Relaxed structures: Fd-3m NdPt2(100) on Fm-3m CaS(100)

1 cell of NdPt2(100) on 2 of CaS(100), with [01-1] along [001]; the film is strained by +3.9% and +3.9% in the plane and −5.0% along its normal. The learned potential PET-MAD placed the film on the substrate, for up to three pairs of terminations. DFT then relaxed up to 6 Å on each side of the interface, with the rest of the substrate held and the rest of the film rigid, and the same atoms of each slab alone.

The interface (14 Ca, 6 Nd, 12 Pt and 14 S atoms), relaxed in r2SCAN+rVV10:
46
Lattice="4.0193 4.0193 0 -4.0193 4.0193 0 0 0 43.2" pbc="T T F"
S -2.006 2.008 6.789
S -2.006 6.027 6.789
Ca -4.016 4.017 6.87
Ca 0.003 4.017 6.87
Ca -2.007 2.009 9.629
Ca -2.007 6.028 9.629
S -4.019 4.019 9.664
S 0 4.019 9.664
Ca 0 0 12.487
S -2.01 2.01 12.487
S 2.01 2.01 12.487
Ca 0 4.019 12.487
S 0 0 15.329
Ca -2.01 2.01 15.329
Ca 2.01 2.01 15.329
S 0 4.019 15.329
Ca 0 0 18.171
S -2.01 2.01 18.171
S 2.01 2.01 18.171
Ca 0 4.019 18.171
S 0.006 0.007 21.043
S -0.008 4.008 20.984
Ca -2.002 6.033 21.027
Ca 1.999 6.019 20.99
Ca 0.013 4.027 23.809
S 1.98 6.008 23.763
Ca 0.029 0.039 23.891
S -1.987 6.042 23.943
Pt 1.548 5.51 26.112
Pt -0.434 3.532 26.584
Nd -1.658 6.339 26.867
Pt -0.674 1.287 28.103
Pt -2.663 3.283 28.114
Nd 0.498 4.466 28.998
Pt -2.618 5.369 29.862
Pt -0.605 7.377 29.956
Nd -1.555 2.406 30.826
Pt 1.387 3.328 31.765
Pt -0.629 5.342 31.759
Nd -3.645 4.338 32.68
Pt -0.616 3.345 33.659
Pt 1.358 5.326 33.672
Nd -1.64 6.35 34.532
Pt -0.564 1.254 35.426
Pt -2.701 3.404 35.431
Nd 0.367 4.339 36.306

The strained slab of Fd-3m NdPt2(100) alone (6 Nd and 12 Pt atoms), relaxed in r2SCAN+rVV10:
18
Lattice="4.0193 4.0193 0 -4.0193 4.0193 0 0 0 23.04" pbc="T T F"
Pt -0.556 3.398 6.626
Pt 1.306 5.261 6.626
Nd -1.637 6.343 7.176
Pt -0.641 1.326 8.303
Pt -2.626 3.312 8.306
Nd 0.373 4.331 9.178
Pt -2.646 5.33 10.097
Pt -0.624 7.351 10.097
Nd -1.637 2.32 11.026
Pt -0.63 5.335 11.949
Pt 1.385 3.322 11.955
Nd -3.646 4.331 12.87
Pt -0.617 3.339 13.849
Pt 1.356 5.319 13.862
Nd -1.641 6.343 14.722
Pt -0.565 1.247 15.616
Pt -2.702 3.397 15.621
Nd 0.366 4.332 16.496

The interface (14 Ca, 6 Nd, 12 Pt and 14 S atoms), relaxed in r2SCAN+rVV10:
46
Lattice="4.0193 4.0193 0 -4.0193 4.0193 0 0 0 43.2" pbc="T T F"
S -2.006 2.008 6.684
S -2.006 6.027 6.684
Ca -4.016 4.017 6.765
Ca 0.003 4.017 6.765
Ca -2.007 2.009 9.524
Ca -2.007 6.028 9.524
S -4.019 4.019 9.559
S 0 4.019 9.559
Ca 0 0 12.381
S -2.01 2.01 12.381
S 2.01 2.01 12.381
Ca 0 4.019 12.381
S 0 0 15.223
Ca -2.01 2.01 15.223
Ca 2.01 2.01 15.223
S 0 4.019 15.223
Ca 0 0 18.066
S -2.01 2.01 18.066
S 2.01 2.01 18.066
Ca 0 4.019 18.066
Ca 2.01 2.021 20.911
S -4.001 4.013 20.932
S -0.017 4.014 20.91
Ca 2.014 6.007 20.873
S 1.986 5.955 23.616
Ca -0.085 4.021 23.725
S 2.021 2.054 23.803
Ca -3.962 4.011 23.858
Pt -1.351 1.767 25.955
Nd 1.557 2.564 26.597
Pt -1.573 3.833 27.58
Pt 0.506 5.921 27.606
Nd -0.487 0.662 28.493
Pt 0.455 3.835 29.379
Pt -1.565 5.822 29.413
Nd -2.52 2.783 30.335
Pt 0.458 1.812 31.233
Pt 2.467 3.821 31.233
Nd -0.486 4.766 32.209
Pt -1.566 1.821 33.15
Pt -3.596 3.848 33.132
Nd 1.574 2.696 34
Pt -1.6 3.921 34.959
Pt 0.36 5.87 34.96
Nd -0.603 0.849 36.038
Pt 0.683 3.577 36.388

The strained slab of Fd-3m NdPt2(100) alone (6 Nd and 12 Pt atoms), relaxed in r2SCAN+rVV10:
18
Lattice="4.0193 4.0193 0 -4.0193 4.0193 0 0 0 24" pbc="T T F"
Pt -1.267 1.528 6.928
Nd 1.486 2.797 7.377
Pt -1.602 3.792 8.338
Pt 0.489 5.886 8.338
Nd -0.356 0.62 9.302
Pt 0.497 3.786 10.101
Pt -1.509 5.792 10.15
Nd -2.439 2.704 11.095
Pt 0.501 1.773 11.992
Pt 2.511 3.782 11.992
Nd -0.443 4.727 12.968
Pt -1.522 1.783 13.909
Pt -3.553 3.809 13.891
Nd 1.617 2.657 14.759
Pt -1.557 3.883 15.718
Pt 0.403 5.831 15.719
Nd -0.56 0.81 16.797
Pt 0.727 3.538 17.147

The interface (14 Ca, 6 Nd, 12 Pt and 14 S atoms), relaxed in r2SCAN+rVV10:
46
Lattice="4.0193 4.0193 0 -4.0193 4.0193 0 0 0 43.2" pbc="T T F"
S -2.006 2.008 6.853
Ca -4.016 4.017 6.935
Ca 0.003 4.017 6.935
S -2.006 6.027 6.853
Ca -2.007 2.009 9.693
S -4.019 4.019 9.728
S 0 4.019 9.728
Ca -2.007 6.028 9.693
Ca 0 0 12.551
S -2.01 2.01 12.551
S 2.01 2.01 12.551
Ca 0 4.019 12.551
S 0 0 15.393
Ca -2.01 2.01 15.393
Ca 2.01 2.01 15.393
S 0 4.019 15.393
Ca 0 0 18.235
S -2.01 2.01 18.235
S 2.01 2.01 18.235
Ca 0 4.019 18.235
Ca -1.95 6.004 21.033
S 0.008 0.032 21.09
S 0.017 3.946 21.08
Ca 1.968 6.012 21.117
S -1.806 5.971 23.811
Ca 0.052 0.183 23.949
Ca 0.085 3.75 23.902
S 1.841 5.997 24.018
Nd -0.552 5.912 26.379
Pt -0.509 0.608 27.142
Pt 0.784 2.955 27.138
Nd -1.965 3.462 28.096
Pt 1.172 4.88 28.912
Pt -1.067 6.721 29.079
Nd 0.175 1.664 29.931
Pt -0.89 4.653 30.788
Pt 1.066 6.743 30.886
Nd 2.101 3.753 31.788
Pt -0.925 2.757 32.705
Pt -2.907 4.738 32.706
Nd 0.086 5.76 33.65
Pt 1.094 2.739 34.517
Pt 3.117 4.763 34.516
Nd -1.926 3.756 35.872
Pt 1.012 4.837 36.222
Pt -0.837 6.693 36.232

The strained slab of Fd-3m NdPt2(100) alone (6 Nd and 12 Pt atoms), relaxed in r2SCAN+rVV10:
18
Lattice="4.0193 4.0193 0 -4.0193 4.0193 0 0 0 24" pbc="T T F"
Nd 0.461 5.365 7.188
Pt 1.076 2.632 8.03
Pt 3.212 4.809 8.038
Nd -1.88 3.693 8.975
Pt -0.757 6.624 9.663
Pt 1.214 4.632 9.893
Nd 0.15 1.693 10.761
Pt -0.855 4.695 11.664
Pt 1.158 6.7 11.672
Nd 2.187 3.674 12.612
Pt -0.84 2.677 13.529
Pt -2.821 4.658 13.53
Nd 0.172 5.68 14.473
Pt 1.18 2.659 15.341
Pt 3.202 4.683 15.34
Nd -1.84 3.676 16.696
Pt 1.098 4.757 17.046
Pt -0.751 6.613 17.055
